Relaxed surfaces of Si5N22Be23 (Pmm2)

Miller indices refer to the conventional cell with roughly a = 2.8 Å, b = 31.3 Å, c = 4.1 Å. A slab's termination, or an adsorbate's site, needn't be the most stable one. Unless it was free, the lattice is the bulk crystal's, which may come from another functional.

A (010) slab (46 Be, 44 N and 10 Si atoms), relaxed in r2SCAN:
100
Lattice="2.8222 0 0 0 8.2437 0 0 0 45.0143" pbc="T T F"
Be 1.411 5.368 6.85
N 0 6.031 6.891
Be 0 7.517 7.422
N 1.411 0.114 8.111
N 1.411 4.084 8.209
Be 0 3.291 8.317
Be 0 5.382 8.423
Be 0 0.91 8.579
N 0 2.24 9.665
Be 1.411 7.305 9.691
Be 1.411 3.235 9.846
N 0 6.35 9.752
N 1.411 0.221 11.089
Si 0 1.232 11.138
N 1.411 4.313 11.143
Si 0 5.362 11.143
Be 1.411 7.351 12.443
Be 1.411 3.231 12.469
N 0 2.218 12.567
N 0 6.34 12.589
Be 0 1.01 13.796
Be 0 5.137 13.806
N 1.411 4.096 13.981
N 1.411 8.226 13.966
Be 0 7.183 14.145
Be 0 3.066 14.162
N 0 1.859 15.38
N 0 5.98 15.384
Be 1.411 0.846 15.487
Be 1.411 4.969 15.495
Si 0 2.841 16.821
N 1.411 3.871 16.822
Si 0 6.965 16.82
N 1.411 7.995 16.818
Be 1.411 0.846 18.149
Be 1.411 4.969 18.15
N 0 1.858 18.259
N 0 5.981 18.259
Be 0 3.065 19.485
Be 0 7.187 19.485
N 1.411 4.1 19.664
N 1.411 8.221 19.663
Be 0 1.013 19.842
Be 0 5.135 19.843
N 0 2.218 21.068
N 0 6.34 21.069
Be 1.411 3.231 21.178
Be 1.411 7.353 21.178
N 1.411 0.205 22.507
Si 0 1.235 22.507
N 1.411 4.327 22.507
Si 0 5.357 22.507
Be 1.411 3.231 23.836
Be 1.411 7.353 23.836
N 0 2.219 23.946
N 0 6.34 23.946
Be 0 1.013 25.172
Be 0 5.134 25.172
N 1.411 4.099 25.351
N 1.411 8.221 25.35
Be 0 3.065 25.529
Be 0 7.187 25.529
N 0 1.86 26.755
N 0 5.98 26.755
Be 1.411 0.847 26.864
Be 1.411 4.967 26.866
Si 0 2.843 28.195
N 1.411 3.873 28.196
Si 0 6.963 28.193
N 1.411 7.993 28.193
Be 1.411 0.847 29.519
Be 1.411 4.968 29.527
N 0 1.858 29.63
N 0 5.98 29.634
Be 0 3.061 30.869
Be 0 7.188 30.852
N 1.411 4.105 31.048
N 1.411 8.218 31.034
Be 0 1.015 31.208
Be 0 5.131 31.218
N 0 2.218 32.426
N 0 6.339 32.447
Be 1.411 7.352 32.545
Be 1.411 3.229 32.571
N 1.411 0.191 33.871
Si 0 1.24 33.871
N 1.411 4.342 33.925
Si 0 5.354 33.876
Be 1.411 7.357 35.168
N 0 2.228 35.262
Be 1.411 3.183 35.323
N 0 6.362 35.35
Be 0 5.032 36.435
Be 0 1.26 36.591
Be 0 7.413 36.697
N 1.411 8.206 36.805
N 1.411 4.236 36.903
Be 0 3.395 37.592
N 0 1.909 38.124
Be 1.411 1.247 38.164

A (010) slab (23 Be, 22 N and 5 Si atoms), relaxed in r2SCAN with the first 36 atoms held:
50
Lattice="2.8222 0 0 0 4.1218 0 0 0 43.799" pbc="T T F"
N 1.411 0.228 11.135
Si 0 1.258 11.136
Be 1.411 3.254 12.464
N 0 2.242 12.574
Be 0 1.036 13.8
N 1.411 0.001 13.978
Be 0 3.088 14.156
N 0 1.882 15.382
Be 1.411 0.869 15.492
Si 0 2.865 16.821
N 1.411 3.896 16.821
Be 1.411 0.869 18.15
N 0 1.882 18.26
Be 0 3.087 19.486
N 1.411 0 19.664
Be 0 1.035 19.843
N 0 2.241 21.068
Be 1.411 3.254 21.178
N 1.411 0.227 22.507
Si 0 1.258 22.507
Be 1.411 3.254 23.836
N 0 2.241 23.946
Be 0 1.035 25.172
N 1.411 0 25.35
Be 0 3.087 25.529
N 0 1.882 26.755
Be 1.411 0.869 26.864
Si 0 2.865 28.193
N 1.411 3.896 28.193
Be 1.411 0.869 29.522
N 0 1.882 29.632
Be 0 3.088 30.858
N 1.411 0.001 31.036
Be 0 1.036 31.215
N 0 2.242 32.44
Be 1.411 3.254 32.551
Be 1.411 1.273 6.855
N 0 1.923 6.911
Be 0 3.265 7.784
N 1.411 0.058 8.181
Be 0 1.146 8.474
N 0 2.261 9.73
Be 1.411 3.242 9.773
N 1.411 0.229 33.882
Si 0 1.258 33.873
Be 1.411 3.252 35.199
N 0 2.247 35.336
Be 0 1.013 36.519
N 1.411 0.019 36.709
Be 0 3.21 36.85
